Relaxed structures: Pm-3m LaCd(111) on Fm-3m Pd(111)

1 cell of LaCd(111) on 4 of Pd(111), with [1-10] along [10-1]; the film is strained by −0.2% and −0.2% in the plane and +0.3% along its normal. The learned potential PET-MAD placed the film on the substrate, for up to three pairs of terminations. DFT then relaxed up to 6 Å on each side of the interface, with the rest of the substrate held and the rest of the film rigid, and the same atoms of each slab alone.

The interface (6 Cd, 6 La and 24 Pd atoms), relaxed in r2SCAN+rVV10:
36
Lattice="5.5115 0 0 -2.7557 4.7731 0 0 0 38.4" pbc="T T F"
Pd 1.381 0.795 6.742
Pd 4.136 0.795 6.742
Pd 0.003 3.182 6.742
Pd 2.758 3.182 6.742
Pd 0.001 1.588 8.997
Pd 2.757 1.588 8.997
Pd -1.377 3.974 8.997
Pd 1.379 3.974 8.997
Pd 0 0 11.225
Pd 2.756 0 11.225
Pd -1.378 2.387 11.225
Pd 1.378 2.387 11.225
Pd 1.365 0.801 13.462
Pd 4.123 0.802 13.46
Pd -0.013 3.19 13.476
Pd 2.745 3.191 13.462
Pd -0.012 1.568 15.723
Pd 2.744 1.598 15.694
Pd -1.412 3.997 15.733
Pd 1.392 3.999 15.724
Pd -1.341 2.399 17.946
Pd 1.356 2.399 17.94
Pd 0.008 4.734 17.946
Pd -2.745 4.766 18.967
La 2.76 1.587 20.021
Cd 0.008 3.176 20.3
La -2.747 4.766 21.741
Cd 2.761 1.586 23.255
La 0.002 3.179 23.975
Cd 2.755 4.771 25.289
La 2.755 1.589 26.419
Cd -0.004 3.182 27.534
La 2.749 4.768 28.592
Cd 2.751 1.585 29.942
La -0.002 3.173 30.854
Cd 2.759 4.766 31.734

The strained slab of Pm-3m LaCd(111) alone (6 Cd and 6 La atoms), relaxed in r2SCAN+rVV10:
12
Lattice="5.5115 0 0 -2.7557 4.7731 0 0 0 25.6" pbc="T T F"
La 2.708 1.622 6.841
Cd -0.045 3.211 7.757
La 0.001 0 8.944
Cd 2.767 1.584 10.075
La 0.004 3.178 11.143
Cd 5.504 0 12.308
La 2.748 1.591 13.438
Cd -0.011 3.184 14.553
La 2.743 4.769 15.611
Cd 2.745 1.586 16.961
La -0.009 3.175 17.873
Cd 2.752 4.767 18.753

The interface (6 Cd, 6 La and 24 Pd atoms), relaxed in r2SCAN+rVV10:
36
Lattice="5.5115 0 0 -2.7557 4.7731 0 0 0 38.4" pbc="T T F"
Pd 1.381 0.795 6.683
Pd 4.136 0.795 6.683
Pd 0.003 3.182 6.683
Pd 2.758 3.182 6.683
Pd 0.001 1.588 8.938
Pd 2.757 1.588 8.938
Pd -1.377 3.974 8.938
Pd 1.379 3.974 8.938
Pd 0 0 11.166
Pd 2.756 0 11.166
Pd -1.378 2.387 11.166
Pd 1.378 2.387 11.166
Pd 1.371 0.803 13.396
Pd 4.119 0.802 13.4
Pd -0.01 3.198 13.399
Pd 2.743 3.193 13.418
Pd -0.013 1.607 15.604
Pd 2.742 1.573 15.668
Pd -1.363 4.009 15.666
Pd 1.342 4.005 15.679
Pd 0.006 0.017 17.858
Pd -1.37 2.393 17.852
Pd 1.38 2.392 17.863
Pd 2.762 0.006 18.64
Cd 2.765 3.204 20
La 0.009 1.615 20.169
Cd 2.783 0.019 21.541
La 2.787 3.203 23.113
Cd 0.017 1.622 23.962
La 2.784 0.026 25.178
Cd 2.784 3.208 26.309
La 0.028 1.61 27.408
Cd 2.783 0.023 28.567
La 2.786 3.207 29.683
Cd 0.032 1.613 30.766
La 2.79 0.02 31.771

The strained slab of Pm-3m LaCd(111) alone (6 Cd and 6 La atoms), relaxed in r2SCAN+rVV10:
12
Lattice="5.5115 0 0 -2.7557 4.7731 0 0 0 25.6" pbc="T T F"
Cd 2.782 3.216 6.817
La 0.038 1.621 7.673
Cd 2.787 0.034 8.621
La 2.773 3.227 9.975
Cd 0.019 1.636 10.995
La 2.776 0.045 12.155
Cd 2.777 3.227 13.286
La 0.02 1.629 14.385
Cd 2.775 0.043 15.544
La 2.779 3.227 16.66
Cd 0.025 1.632 17.744
La 2.782 0.039 18.748
